Relaxed structures from a DFT study of CNH2 adsorbed on Si-terminated Mo5Si3(110)

They can include metastable forms and reference structures, such as a clean host or a free molecule. Learned potentials proposed many of the starting structures, and made any amorphous part.

A slab (CH2Mo30NSi24), relaxed in rev-vdW-DF2 with the first 21 atoms held:
58
Lattice="10.0396 0 0 -0.743 10.012 0 0 0 22.5" pbc="T T F"
Si 9.141 0.834 6
Si 7.344 2.503 6
Si 5.547 4.172 6
Si 3.75 5.84 6
Si 1.953 7.509 6
Si 0.156 9.178 6
Mo 6.842 0.161 7.01
Mo 1.4 1.508 7.01
Mo 3.248 3.498 7.01
Mo 7.846 4.845 7.01
Mo -0.346 6.835 7.01
Mo 4.251 8.183 7.01
Si 4.121 0.834 7.129
Si 0.527 4.172 7.129
Si 6.973 7.509 7.129
Mo 8.93 2.409 8.058
Mo 5.758 2.597 8.058
Mo 5.335 5.746 8.058
Mo 2.164 5.935 8.058
Mo 1.741 9.083 8.058
Mo 8.61 9.272 8.058
Si 0.773 0.835 9.385
Si 7.461 0.827 9.398
Mo 3.236 1.656 9.409
Mo 1.408 3.354 9.43
Si 3.873 4.174 9.385
Si 7.221 4.17 9.385
Mo -0.354 4.989 9.43
Mo 7.857 6.688 9.409
Si 0.281 7.508 9.385
Si 3.633 7.516 9.398
Mo 5.009 0.01 9.453
Mo 6.085 8.334 9.452
Mo 8.928 2.407 10.725
Mo 5.754 2.576 10.741
Mo 5.339 5.768 10.741
Mo 2.166 5.937 10.725
Mo 1.763 9.089 10.741
Mo 8.588 9.267 10.741
Mo 1.401 1.52 11.74
Mo 3.236 3.497 11.74
Mo 7.858 4.847 11.74
Mo -0.347 6.823 11.74
Si 4.051 0.899 11.78
Si 0.527 4.172 11.838
Si 7.042 7.444 11.78
Mo 6.832 0.15 11.902
Mo 4.261 8.194 11.902
Si 9.165 0.838 12.773
Si 7.346 2.527 12.773
Si 5.547 4.172 12.751
Si 3.748 5.816 12.773
Si 1.928 7.505 12.773
Si 0.156 9.178 12.751
C 5.171 9.182 13.456
N 5.166 9.186 14.778
H 4.571 8.551 15.311
H 5.755 9.826 15.312

A slab (CH2Mo30NSi24), relaxed in rev-vdW-DF2 with the first 21 atoms held:
58
Lattice="10.0396 0 0 -0.743 10.012 0 0 0 22.5" pbc="T T F"
Si 9.141 0.834 6
Si 7.344 2.503 6
Si 5.547 4.172 6
Si 3.75 5.84 6
Si 1.953 7.509 6
Si 0.156 9.178 6
Mo 6.842 0.161 7.01
Mo 1.4 1.508 7.01
Mo 3.248 3.498 7.01
Mo 7.846 4.845 7.01
Mo -0.346 6.835 7.01
Mo 4.251 8.183 7.01
Si 4.121 0.834 7.129
Si 0.527 4.172 7.129
Si 6.973 7.509 7.129
Mo 8.93 2.409 8.058
Mo 5.758 2.597 8.058
Mo 5.335 5.746 8.058
Mo 2.164 5.935 8.058
Mo 1.741 9.083 8.058
Mo 8.61 9.272 8.058
Mo 4.994 0.025 9.435
Si 0.786 0.829 9.367
Si 7.461 0.837 9.374
Si 3.856 4.167 9.391
Si 7.213 4.183 9.371
Mo -0.366 5 9.422
Mo 7.853 6.7 9.425
Si 0.275 7.509 9.377
Si 3.626 7.505 9.376
Mo 6.082 8.333 9.426
Mo 3.231 1.67 9.467
Mo 1.393 3.367 9.498
Mo 8.95 2.438 10.705
Mo 5.742 2.611 10.732
Mo 5.346 5.748 10.71
Mo 2.153 5.896 10.721
Mo 1.748 9.092 10.716
Mo 8.602 9.27 10.711
Mo 6.82 0.161 11.72
Mo 7.869 4.871 11.72
Mo -0.346 6.845 11.739
Mo 4.261 8.23 11.715
Si 4.105 0.853 11.84
Mo 1.337 1.45 11.784
Si 6.974 7.517 11.832
Mo 3.343 3.524 11.895
Si 0.441 4.276 11.954
Si 9.089 0.822 12.741
Si 7.368 2.505 12.718
Si 1.966 7.499 12.725
Si 5.63 4.227 12.812
Si 3.812 5.929 12.753
Si 0.147 9.154 12.791
C 1.478 3.115 12.998
N 2.456 3.342 13.972
H 2.758 2.532 14.519
H 2.43 4.212 14.517

A slab (CH2Mo30NSi24), relaxed in rev-vdW-DF2 with the first 21 atoms held:
58
Lattice="10.0396 0 0 -0.743 10.012 0 0 0 22.5" pbc="T T F"
Si 9.141 0.834 6
Si 7.344 2.503 6
Si 5.547 4.172 6
Si 3.75 5.84 6
Si 1.953 7.509 6
Si 0.156 9.178 6
Mo 6.842 0.161 7.01
Mo 1.4 1.508 7.01
Mo 3.248 3.498 7.01
Mo 7.846 4.845 7.01
Mo -0.346 6.835 7.01
Mo 4.251 8.183 7.01
Si 4.121 0.834 7.129
Si 0.527 4.172 7.129
Si 6.973 7.509 7.129
Mo 8.93 2.409 8.058
Mo 5.758 2.597 8.058
Mo 5.335 5.746 8.058
Mo 2.164 5.935 8.058
Mo 1.741 9.083 8.058
Mo 8.61 9.272 8.058
Mo 5 0.016 9.422
Si 0.772 0.832 9.388
Si 7.487 0.83 9.391
Mo 3.232 1.655 9.427
Mo 1.411 3.346 9.427
Si 3.876 4.173 9.377
Si 7.224 4.165 9.381
Mo -0.354 4.987 9.422
Mo 7.85 6.685 9.426
Si 0.273 7.528 9.391
Si 3.62 7.512 9.381
Mo 6.086 8.323 9.426
Mo 5.758 2.569 10.733
Mo 5.351 5.763 10.738
Mo 2.136 5.932 10.733
Mo 8.953 2.439 10.768
Mo 1.77 9.108 10.767
Mo 8.594 9.256 10.763
Mo 6.749 0.122 11.729
Mo 3.284 3.537 11.717
Mo 7.855 4.857 11.738
Mo -0.378 6.739 11.729
Mo 4.262 8.193 11.738
Si 4.105 0.855 11.818
Mo 1.43 1.54 11.844
Si 0.55 4.156 11.818
Si 6.971 7.508 11.828
Si 9.002 0.812 12.737
Si 0.143 9.036 12.736
Si 7.327 2.501 12.781
Si 5.543 4.171 12.772
Si 3.749 5.837 12.772
Si 1.952 7.492 12.781
C 0.539 0.58 13.671
N 1.454 1.564 14.106
H 2.313 1.24 14.559
H 1.068 2.397 14.56
